Relaxed crystal structures

MoSi63 (P-43m), relaxed in r2SCAN:
{"group": "P-43m", "cell": {"a": 10.905}, "sites": [["Mo", "1a", 0, 0, 0], ["Si", "1b", 0.5, 0.5, 0.5], ["Si", "3c", 0, 0.5, 0.5], ["Si", "3d", 0.5, 0, 0], ["Si", "4e", 0.1297, 0.1297, 0.1297], ["Si", "4e", 0.625, 0.625, 0.625], ["Si", "12i", 0.2514, 0.2514, -0.0005], ["Si", "12i", 0.2499, 0.2499, 0.5], ["Si", "12i", 0.3757, 0.3757, 0.1251], ["Si", "12i", 0.125, 0.125, 0.6248]]}

ZrSi63 (P-43m), no spin, relaxed in r2SCAN:
{"group": "P-43m", "cell": {"a": 10.932}, "sites": [["Zr", "1a", 0, 0, 0], ["Si", "1b", 0.5, 0.5, 0.5], ["Si", "3c", 0, 0.5, 0.5], ["Si", "3d", 0.5, 0, 0], ["Si", "4e", 0.1376, 0.1376, 0.1376], ["Si", "4e", 0.6251, 0.6251, 0.6251], ["Si", "12i", 0.2531, 0.2531, -0.0004], ["Si", "12i", 0.25, 0.25, 0.4999], ["Si", "12i", 0.3766, 0.3766, 0.1248], ["Si", "12i", 0.125, 0.125, 0.6246]]}

MoSi62As (R3m), relaxed in r2SCAN:
{"group": "R3m", "cell": {"a": 15.416, "c": 18.91}, "sites": [["Mo", "3a", 0, 0, -0.0011], ["As", "3a", 0, 0, 0.1282], ["Si", "3a", 0, 0, 0.5001], ["Si", "3a", 0, 0, 0.625], ["Si", "9b", -0.1669, 0.1669, 0.1668], ["Si", "9b", 0.1669, -0.1669, 0.3333], ["Si", "9b", 0.0855, -0.0855, 0.1691], ["Si", "9b", -0.0836, 0.0836, -0.1678], ["Si", "9b", -0.0837, 0.0837, 0.3336], ["Si", "9b", -0.2499, 0.2499, -0.0002], ["Si", "18c", 0.2507, 0, -0.0004], ["Si", "18c", 0.0832, -0.3332, 0.1667], ["Si", "9b", -0.0852, 0.0852, -0.0432], ["Si", "9b", -0.0834, 0.0834, 0.4585], ["Si", "9b", 0.0835, -0.0835, 0.2933], ["Si", "9b", -0.1668, 0.1668, -0.209], ["Si", "9b", 0.1666, -0.1666, -0.0417], ["Si", "9b", 0.0833, -0.0833, -0.2088], ["Si", "18c", 0.4171, 0.0832, -0.0417], ["Si", "18c", -0.0009, -0.2506, 0.1244]]}

MoSi62N (R3m), relaxed in r2SCAN:
{"group": "R3m", "cell": {"a": 15.243, "c": 18.893}, "sites": [["Mo", "3a", 0, 0, 0.0317], ["N", "3a", 0, 0, 0.1478], ["Si", "3a", 0, 0, 0.5003], ["Si", "3a", 0, 0, 0.6243], ["Si", "9b", -0.1669, 0.1669, 0.1667], ["Si", "9b", 0.1663, -0.1663, 0.3323], ["Si", "9b", 0.0714, -0.0714, 0.1678], ["Si", "9b", -0.0829, 0.0829, -0.168], ["Si", "9b", -0.084, 0.084, 0.3355], ["Si", "9b", -0.2495, 0.2495, -0.0017], ["Si", "18c", 0.246, 0.001, -0.0007], ["Si", "18c", 0.0817, -0.3299, 0.1667], ["Si", "9b", -0.0772, 0.0772, -0.0435], ["Si", "9b", -0.0841, 0.0841, 0.4597], ["Si", "9b", 0.0818, -0.0818, 0.2924], ["Si", "9b", -0.1668, 0.1668, -0.2092], ["Si", "9b", 0.1662, -0.1662, -0.0418], ["Si", "9b", 0.0835, -0.0835, -0.2107], ["Si", "18c", 0.4143, 0.0818, -0.0422], ["Si", "18c", -0.0013, -0.2421, 0.1241]]}

MoSi62Sb (R3m), relaxed in r2SCAN:
{"group": "R3m", "cell": {"a": 15.459, "c": 18.941}, "sites": [["Mo", "3a", 0, 0, -0.0143], ["Sb", "3a", 0, 0, 0.1224], ["Si", "3a", 0, 0, 0.5], ["Si", "3a", 0, 0, 0.625], ["Si", "9b", -0.1669, 0.1669, 0.1668], ["Si", "9b", 0.167, -0.167, 0.3334], ["Si", "9b", 0.0895, -0.0895, 0.1702], ["Si", "9b", -0.0839, 0.0839, -0.1681], ["Si", "9b", -0.0836, 0.0836, 0.3333], ["Si", "9b", -0.25, 0.25, 0], ["Si", "18c", 0.2515, -0.0002, -0.0003], ["Si", "18c", 0.0833, -0.3344, 0.1666], ["Si", "9b", -0.0872, 0.0872, -0.0439], ["Si", "9b", -0.0833, 0.0833, 0.4583], ["Si", "9b", 0.0839, -0.0839, 0.2937], ["Si", "9b", -0.1668, 0.1668, -0.2094], ["Si", "9b", 0.1666, -0.1666, -0.0418], ["Si", "9b", 0.0833, -0.0833, -0.2086], ["Si", "18c", 0.4175, 0.0834, -0.0419], ["Si", "18c", -0.0006, -0.2527, 0.1246]]}

ScMoSi62 (R3m), relaxed in r2SCAN:
{"group": "R3m", "cell": {"a": 15.45, "c": 18.611}, "sites": [["Mo", "3a", 0, 0, 0.0607], ["Sc", "3a", 0, 0, 0.226], ["Si", "3a", 0, 0, 0.4987], ["Si", "3a", 0, 0, 0.6249], ["Si", "9b", -0.1669, 0.1669, 0.1651], ["Si", "9b", 0.1701, -0.1701, 0.3347], ["Si", "9b", 0.0846, -0.0846, 0.1531], ["Si", "9b", -0.0816, 0.0816, -0.159], ["Si", "9b", -0.0838, 0.0838, 0.3296], ["Si", "9b", -0.2506, 0.2506, 0.0011], ["Si", "18c", 0.2499, 0.002, -0.0018], ["Si", "18c", 0.0844, -0.3344, 0.1653], ["Si", "9b", -0.0756, 0.0756, -0.0306], ["Si", "9b", -0.0825, 0.0825, 0.4561], ["Si", "9b", 0.0883, -0.0883, 0.2872], ["Si", "9b", -0.165, 0.165, -0.205], ["Si", "9b", 0.1656, -0.1656, -0.0426], ["Si", "9b", 0.0823, -0.0823, -0.2058], ["Si", "18c", 0.4167, 0.0852, -0.0422], ["Si", "18c", 0, -0.2541, 0.1235]]}

MgTcSi62 (R3m), relaxed in r2SCAN:
{"group": "R3m", "cell": {"a": 15.432, "c": 18.575}, "sites": [["Tc", "3a", 0, 0, 0.0601], ["Mg", "3a", 0, 0, 0.2183], ["Si", "3a", 0, 0, 0.4986], ["Si", "3a", 0, 0, 0.6249], ["Si", "9b", -0.167, 0.167, 0.1655], ["Si", "9b", 0.169, -0.169, 0.3339], ["Si", "9b", 0.0841, -0.0841, 0.1517], ["Si", "9b", -0.0815, 0.0815, -0.1585], ["Si", "9b", -0.083, 0.083, 0.3288], ["Si", "9b", -0.2507, 0.2507, 0.0012], ["Si", "18c", 0.2503, 0.0016, -0.0016], ["Si", "18c", 0.0847, -0.3342, 0.1652], ["Si", "9b", -0.0755, 0.0755, -0.0292], ["Si", "9b", -0.0825, 0.0825, 0.4555], ["Si", "9b", 0.0868, -0.0868, 0.2854], ["Si", "9b", -0.165, 0.165, -0.2053], ["Si", "9b", 0.166, -0.166, -0.0421], ["Si", "9b", 0.0823, -0.0823, -0.2055], ["Si", "18c", 0.4172, 0.0852, -0.0422], ["Si", "18c", -0.0003, -0.2543, 0.1237]]}

MgTcSi62 (R3m), relaxed in r2SCANh:
{"group": "R3m", "cell": {"a": 15.413, "c": 18.563}, "sites": [["Tc", "3a", 0, 0, 0.0595], ["Mg", "3a", 0, 0, 0.2181], ["Si", "3a", 0, 0, 0.4986], ["Si", "3a", 0, 0, 0.6249], ["Si", "9b", -0.167, 0.167, 0.1655], ["Si", "9b", 0.169, -0.169, 0.3339], ["Si", "9b", 0.0845, -0.0845, 0.1523], ["Si", "9b", -0.0815, 0.0815, -0.159], ["Si", "9b", -0.0831, 0.0831, 0.3288], ["Si", "9b", -0.2507, 0.2507, 0.0011], ["Si", "18c", 0.2504, 0.0015, -0.0015], ["Si", "18c", 0.0848, -0.3343, 0.1652], ["Si", "9b", -0.0761, 0.0761, -0.0299], ["Si", "9b", -0.0824, 0.0824, 0.4555], ["Si", "9b", 0.0868, -0.0868, 0.2856], ["Si", "9b", -0.1651, 0.1651, -0.2054], ["Si", "9b", 0.1661, -0.1661, -0.0422], ["Si", "9b", 0.0823, -0.0823, -0.2057], ["Si", "18c", 0.4173, 0.0852, -0.0423], ["Si", "18c", -0.0003, -0.2543, 0.1236]]}
